Relaxed structures: C2/c Cs2PaF7(001) on P4/mbm RbAlF4(111)

1 cell of Cs2PaF7(001) on 1 of RbAlF4(111), with [010] along [1-10]; the film is strained by +0.3% and −0.7% in the plane and −0.6% along its normal. The learned potential PET-MAD placed the film on the substrate, for up to three pairs of terminations. DFT then relaxed up to 6 Å on each side of the interface, with the rest of the substrate held and the rest of the film rigid, and the same atoms of each slab alone.

The interface (12 Al, 12 Cs, 90 F, 6 Pa and 12 Rb atoms), relaxed in r2SCAN+rVV10:
132
Lattice="7.1764 0 0 3.5882 7.192 0 0 0 53.76" pbc="T T F"
F 3.168 2.94 7.088
F 7.287 0.338 7.448
F 3.515 0.286 7.557
F 5.417 1.895 8.088
Rb 9.058 5.467 8.109
Rb 5.392 5.494 8.346
Al 3.567 1.844 8.378
Al 7.163 1.701 8.47
F 7.271 3.421 8.523
F 1.749 1.639 8.862
F 3.712 3.252 9.479
F 3.941 0.827 9.966
F 6.785 1.049 10.058
F 7.179 5.605 10.649
F 3.545 5.74 10.554
F 1.781 0.13 11.237
Rb 1.812 3.577 11.472
Al 7.181 7.164 11.514
Rb 5.376 3.641 11.599
Al 10.755 7.176 11.555
F 8.972 6.981 11.866
F 3.588 1.496 12.424
F 7.176 1.496 12.424
F 3.937 6.266 13.1
F 6.828 6.266 13.1
F 3.588 3.843 13.775
F 7.176 3.843 13.775
F 8.97 5.545 14.352
Rb 1.794 1.775 14.655
Rb 5.382 1.775 14.655
Al 3.588 5.371 14.655
Al 7.176 5.371 14.655
F 5.382 5.197 14.957
F 3.588 6.898 15.534
F 7.176 6.898 15.534
F 3.239 4.476 16.209
F 7.525 4.476 16.209
F 3.588 2.053 16.885
F 7.176 2.053 16.885
F 5.382 3.754 17.462
Al 3.588 3.58 17.764
Al 7.176 3.58 17.764
Rb 5.382 7.176 17.764
Rb 8.97 7.176 17.764
F 1.794 3.406 18.067
F 3.588 5.108 18.644
F 7.176 5.108 18.644
F 3.937 2.685 19.319
F 6.828 2.685 19.319
F 7.256 0.285 19.994
F 3.508 0.281 20.05
F 1.801 2.088 20.659
Al 3.606 1.819 20.905
Al 7.174 1.807 20.88
Rb 8.967 5.483 20.884
Rb 5.379 5.403 20.965
F 5.391 1.522 21.13
F 3.71 3.373 21.731
F 7.071 3.322 21.761
F 7.578 0.868 22.424
F 3.235 0.985 22.51
F 7.129 5.746 23.163
F 3.606 5.715 23.441
F 5.413 0.251 23.617
Rb 1.833 3.441 23.644
Al 3.672 0.063 24.075
Al 7.155 0.174 24.053
F 5.393 7.163 24.454
Rb 5.407 4.03 24.698
F 7.158 1.8 24.754
F 3.718 1.604 24.941
F 7.685 6.271 25.547
F 10.288 6.81 25.784
F 2.559 4.11 26.099
Cs 1.782 1.337 27.06
F 7.536 4.408 27.518
Pa 9.287 5.647 27.514
F 4.299 5.346 27.564
F 7.816 7.176 27.985
Cs 5.39 2.73 28.551
F 2.683 3.813 28.839
F 10.209 7.151 28.777
F 8.189 2.064 29.749
F 8.404 5.424 29.883
Cs 5.719 6.488 30.221
F 3.451 2.166 30.845
Pa 1.794 3.568 31.092
F 6.754 3.581 31.128
F 3.523 4.868 31.26
Cs 5.696 0.563 31.957
F 1.183 1.641 32.353
F 8.302 5.07 32.502
F 6.444 7.023 33.12
F 2.789 3.256 33.275
Cs 5.458 4.337 33.675
F 4.095 7.109 34.329
Pa 2.151 1.339 34.52
F 4.351 1.338 34.525
F 7.685 2.762 34.731
Cs 9.042 5.529 35.384
F 6.379 6.61 35.779
F 2.856 2.84 35.935
F 4.706 4.797 36.546
F 1.189 1.032 36.703
Cs 5.699 2.11 37.099
F 7.057 4.885 37.751
Pa 5.413 6.304 37.946
F 3.214 6.303 37.954
F 3.478 0.522 38.156
Cs 2.108 3.304 38.813
F 4.772 4.382 39.208
F 1.126 0.619 39.357
F 6.444 2.572 39.975
F 6.377 5.997 40.13
Cs 9.046 7.078 40.53
F 4.049 2.724 41.239
F 7.972 4.193 41.329
Pa 5.768 4.06 41.392
F 4.09 5.431 41.703
Cs 1.836 0.997 42.238
F 6.466 2.32 42.649
F 6.418 5.401 42.991
F 4.717 0.354 43.302
F 4.64 3.625 43.785
Cs 9.16 4.667 44.098
F 7.053 0.417 44.7
F 3.089 1.683 44.867
Pa 5.276 1.746 44.888
F 7.006 3.033 45.265
Cs 5.67 5.993 45.795
F 4.888 0.068 46.204
F 4.791 2.99 46.562

The slab of P4/mbm RbAlF4(111) alone (12 Al, 48 F and 12 Rb atoms), relaxed in r2SCAN+rVV10:
72
Lattice="7.1764 0 0 3.5882 7.192 0 0 0 32" pbc="T T F"
F 3.168 2.94 6.895
F 7.287 0.338 7.256
F 3.515 0.286 7.364
F 5.417 1.895 7.896
Rb 9.058 5.467 7.916
Al 3.567 1.844 8.185
Rb 5.392 5.494 8.154
Al 7.163 1.701 8.278
F 7.271 3.421 8.331
F 1.749 1.639 8.669
F 3.712 3.252 9.287
F 3.941 0.827 9.774
F 6.785 1.049 9.865
F 3.545 5.74 10.361
F 7.179 5.605 10.456
F 1.781 0.13 11.045
Rb 1.812 3.577 11.28
Al 7.181 7.164 11.322
Rb 5.376 3.641 11.406
Al 10.755 7.176 11.363
F 8.972 6.981 11.673
F 3.588 1.496 12.232
F 7.176 1.496 12.232
F 3.937 6.266 12.907
F 6.828 6.266 12.907
F 3.588 3.843 13.583
F 7.176 3.843 13.583
F 8.97 5.545 14.16
Rb 1.794 1.775 14.462
Rb 5.382 1.775 14.462
Al 3.588 5.371 14.462
Al 7.176 5.371 14.462
F 5.382 5.197 14.764
F 3.588 6.898 15.341
F 7.176 6.898 15.341
F 3.239 4.476 16.017
F 7.525 4.476 16.017
F 3.588 2.053 16.692
F 7.176 2.053 16.692
F 5.382 3.754 17.27
Al 3.588 3.58 17.572
Al 7.176 3.58 17.572
Rb 5.382 7.176 17.572
Rb 8.97 7.176 17.572
F 1.794 3.406 17.874
F 3.588 5.108 18.451
F 7.176 5.108 18.451
F 3.937 2.685 19.127
F 6.828 2.685 19.127
F 7.151 0.248 19.712
F 3.608 0.255 19.813
F 1.795 1.929 20.336
Al 7.187 1.735 20.639
Rb 5.389 5.293 20.611
Al 3.587 1.776 20.707
Rb 8.951 5.354 20.741
F 5.399 1.612 20.981
F 3.581 3.333 21.568
F 7.24 3.151 21.674
F 0.387 0.621 22.097
F 3.229 0.928 22.251
F 7.047 5.685 22.706
F 5.425 0.082 23.323
Al 0.012 0.023 23.706
F 3.493 5.496 23.655
Al 7.197 7.085 23.817
Rb 5.391 3.454 23.872
Rb 1.726 3.44 24.1
F 5.344 7.034 24.097
F 3.677 1.439 24.648
F 7.066 1.393 24.71
F 7.583 5.985 25.099

The strained slab of C2/c Cs2PaF7(001) alone (12 Cs, 42 F and 6 Pa atoms), relaxed in r2SCAN+rVV10:
60
Lattice="7.1764 0 0 3.5882 7.192 0 0 0 34.56" pbc="T T F"
F 2.774 4.62 7.007
F 6.326 0.27 7.411
Cs 1.865 1.565 7.739
F 7.786 4.462 8.382
F 4.479 5.79 8.727
Pa 9.472 5.792 8.705
F 7.723 7.134 8.847
Cs 5.584 2.834 9.462
F 2.937 3.925 9.85
F 6.483 0.019 10.236
F 1.202 2.157 10.587
F 8.347 5.289 10.893
Cs 5.767 6.576 11.267
F 3.523 2.168 11.885
Pa 1.852 3.529 12.137
F 6.828 3.429 12.179
F 3.532 4.882 12.314
Cs 5.727 0.516 12.993
F 1.215 1.594 13.389
F 8.333 5.023 13.538
F 6.476 6.976 14.156
F 2.821 3.209 14.311
Cs 5.489 4.29 14.711
F 4.126 7.062 15.365
Pa 2.183 1.292 15.556
F 4.382 1.291 15.561
F 7.716 2.715 15.767
Cs 9.074 5.481 16.42
F 6.411 6.563 16.815
F 2.887 2.793 16.971
F 4.738 4.75 17.582
F 1.221 0.985 17.739
Cs 5.73 2.063 18.135
F 7.089 4.838 18.787
F 3.246 6.256 18.99
Pa 5.445 6.257 18.982
F 3.51 0.475 19.192
Cs 2.139 3.257 19.849
F 4.803 4.335 20.244
F 1.157 0.572 20.393
F 6.476 2.525 21.011
F 6.409 5.95 21.166
Cs 9.078 7.031 21.566
F 4.081 2.677 22.275
Pa 5.8 4.013 22.428
F 8.004 4.146 22.365
F 4.121 5.384 22.739
Cs 1.867 0.95 23.274
F 6.498 2.273 23.685
F 6.45 5.354 24.027
F 4.748 0.307 24.338
F 4.671 3.578 24.821
Cs 9.192 4.62 25.134
F 7.085 0.37 25.736
F 3.12 1.636 25.903
Pa 5.307 1.699 25.924
F 7.037 2.986 26.301
Cs 5.701 5.946 26.831
F 4.92 0.021 27.24
F 4.823 2.943 27.598
